Relaxed crystal structures

CsK2FeO4 (I-42m), relaxed in r2SCAN+U:
{"group": "I-42m", "cell": {"a": 6.398, "c": 7.866}, "sites": [["Fe", "2a", 0, 0, 0], ["Cs", "2b", 0, 0, 0.5], ["K", "4d", 0, 0.5, 0.25], ["O", "8i", 0.1471, 0.1471, 0.1387]]}

CsK2FeO4 (Fmm2), relaxed in r2SCAN+U:
{"group": "Fmm2", "cell": {"a": 8.258, "b": 9.844, "c": 7.587}, "sites": [["Cs", "4a", 0, 0, 0], ["K", "8b", 0.25, 0.25, 0.2173], ["Fe", "4a", 0, 0, 0.5152], ["O", "8c", 0, 0.1615, 0.4188], ["O", "8d", 0.1649, 0, 0.6481]]}
